Relaxed point defects in MgZn3Te4 (P-43m)

Each is one defect in a periodic cell, named by the atoms that it adds and removes. Nearby atoms may have rearranged, and its site needn't be the most stable one. Unless it was free, the lattice is the bulk crystal's, which may come from another functional.

One interstitial H atom (HMg6Te24Zn18, charge +1), loosely relaxed in r2SCAN:
49
Lattice="-6.2053 -6.2053 6.2053 -6.2053 6.2053 6.2053 -6.2053 0 -12.4105" pbc="T T T"
Te -7.855 1.557 -7.759
Zn -9.18 -3.011 -6.329
Mg -6.181 0.003 -6.186
Zn -9.338 3.109 -6.171
Te -10.554 -4.835 -4.856
Te -7.794 -1.587 -4.604
Te -10.829 1.598 -4.609
H -11.485 -3.808 -3.875
Zn -9.301 0.03 -3.128
Zn -3.106 -0.011 -3.098
Zn -12.388 3.124 -3.118
Zn -6.186 3.08 -3.08
Zn -12.801 -2.74 -2.745
Te -7.794 -4.599 -1.594
Te -10.785 -1.587 -1.582
Te -4.608 -1.591 -1.588
Te -13.959 1.58 -1.637
Te -7.808 1.595 -1.595
Te -10.815 4.607 -1.581
Zn -9.302 -3.139 0.038
Mg -12.383 0.023 0.021
Mg -6.221 -0.011 -0.011
Zn -9.295 3.101 0.015
Te -10.815 -4.619 1.611
Te -13.959 -1.628 1.579
Te -7.813 -1.59 1.592
Te -1.612 -1.599 1.61
Te -10.809 1.608 1.607
Te -4.638 1.59 1.587
Te -7.8 4.616 1.6
Zn -6.217 -3.097 3.086
Zn -9.313 -0.003 3.108
Zn -3.148 0 3.069
Zn -12.392 3.108 3.109
Zn -6.216 3.098 3.094
Zn -15.395 -0.111 3.188
Te -7.816 -4.589 4.598
Te -10.824 -1.587 4.614
Te -4.625 -1.59 4.603
Te -7.801 1.595 4.606
Mg -6.31 6.126 6.116
Zn -9.356 -3.133 6.19
Mg -12.417 -0.002 6.211
Mg -6.2 0.019 6.195
Zn -9.307 3.097 6.193
Te -7.866 -1.548 7.761
Te -10.836 1.618 7.789
Zn -9.359 0.049 9.3
Te -10.806 -1.603 10.804

One interstitial H atom (HMg6Te24Zn18, charge -1), loosely relaxed in r2SCAN:
49
Lattice="-6.2053 -6.2053 6.2053 -6.2053 6.2053 6.2053 -6.2053 0 -12.4105" pbc="T T T"
Te -7.778 -1.539 -10.81
Zn -9.297 0.029 -9.295
Te -7.789 1.609 -7.773
Mg -12.384 -6.145 -6.176
Zn -9.324 -3.05 -6.211
Mg -12.402 0.017 -6.178
Zn -9.316 3.09 -6.179
Mg -6.208 0.02 -6.143
Te -10.818 -4.56 -4.556
Te -14.001 -1.584 -4.594
Te -7.891 -1.505 -4.59
Te -10.825 1.602 -4.567
Zn -12.434 3.122 -3.103
Zn -6.197 3.064 -3.069
Zn -12.391 -3.04 -3.03
Zn -9.382 0.009 -2.973
Zn -3.114 -0.02 -2.996
Te -4.65 -1.636 -1.662
Te -14.062 1.644 -1.657
Te -17.013 -1.568 -1.569
Te -7.901 -4.617 -1.515
Te -7.776 1.592 -1.536
Te -10.866 4.579 -1.525
Te -10.965 -1.466 -1.439
Zn -9.382 -3.017 0.024
Mg -6.104 -0.032 -0.024
Zn -9.233 3.155 0.036
Mg -12.619 0.263 0.273
H -13.782 1.402 1.388
Te -10.788 -4.606 1.636
Te -7.768 -1.574 1.586
Te -10.633 1.622 1.646
Te -4.599 1.625 1.61
Te -7.748 4.684 1.623
Te -14.046 -1.667 1.676
Zn -13.068 2.402 2.41
Zn -6.193 -3.095 3.071
Zn -6.201 3.126 3.113
Zn -15.562 -0.037 3.168
Zn -9.224 -0.005 3.153
Te -7.77 -4.573 4.62
Te -10.8 -1.576 4.618
Te -4.642 -1.556 4.586
Te -7.766 1.636 4.661
Zn -9.296 -3.09 6.212
Mg -12.389 0.051 6.192
Zn -9.32 3.239 6.16
Te -10.785 1.642 7.763
Zn -9.328 0.02 9.281

One interstitial H atom (HMg6Te24Zn18, atomic moments summing to 0.6 μB), loosely relaxed in r2SCAN:
49
Lattice="-6.2053 -6.2053 6.2053 -6.2053 6.2053 6.2053 -6.2053 0 -12.4105" pbc="T T T"
Te -10.83 -1.593 -7.78
Te -7.856 1.586 -7.755
Zn -9.203 -3.073 -6.295
Mg -6.21 0.012 -6.201
Zn -9.33 3.109 -6.181
Te -10.443 -4.977 -4.962
Te -7.81 -1.58 -4.602
Te -10.822 1.597 -4.612
H -11.646 -3.775 -3.86
Zn -6.202 -3.076 -3.092
Zn -9.329 0.01 -3.095
Zn -3.091 -0.006 -3.097
Zn -6.169 3.049 -3.089
Zn -12.374 3.132 -3.136
Zn -12.608 -2.905 -2.924
Te -13.94 1.61 -1.669
Te -7.802 -4.587 -1.589
Te -4.604 -1.581 -1.584
Te -7.808 1.592 -1.588
Te -10.811 4.627 -1.592
Te -10.819 -1.532 -1.527
Zn -9.323 -3.09 0.013
Mg -12.432 0.045 0.039
Mg -6.224 -0.01 0
Zn -9.315 3.11 0.002
Te -10.794 -4.632 1.595
Te -13.933 -1.668 1.602
Te -7.82 -1.581 1.608
Te -1.61 -1.581 1.609
Te -10.821 1.624 1.62
Te -4.619 1.579 1.576
Te -7.797 4.606 1.596
Zn -6.231 -3.076 3.113
Zn -15.392 -0.091 3.143
Zn -9.323 0.007 3.118
Zn -3.133 0.009 3.112
Zn -6.202 3.079 3.079
Te -7.817 -4.586 4.622
Te -10.834 -1.59 4.614
Te -7.802 1.6 4.613
Te -4.619 4.578 4.576
Mg -6.261 6.136 6.131
Zn -9.334 -3.084 6.218
Mg -12.425 0.009 6.208
Mg -6.223 0.003 6.224
Zn -9.308 3.105 6.208
Te -7.885 -1.521 7.804
Te -10.86 1.635 7.8
Zn -9.367 0.057 9.313
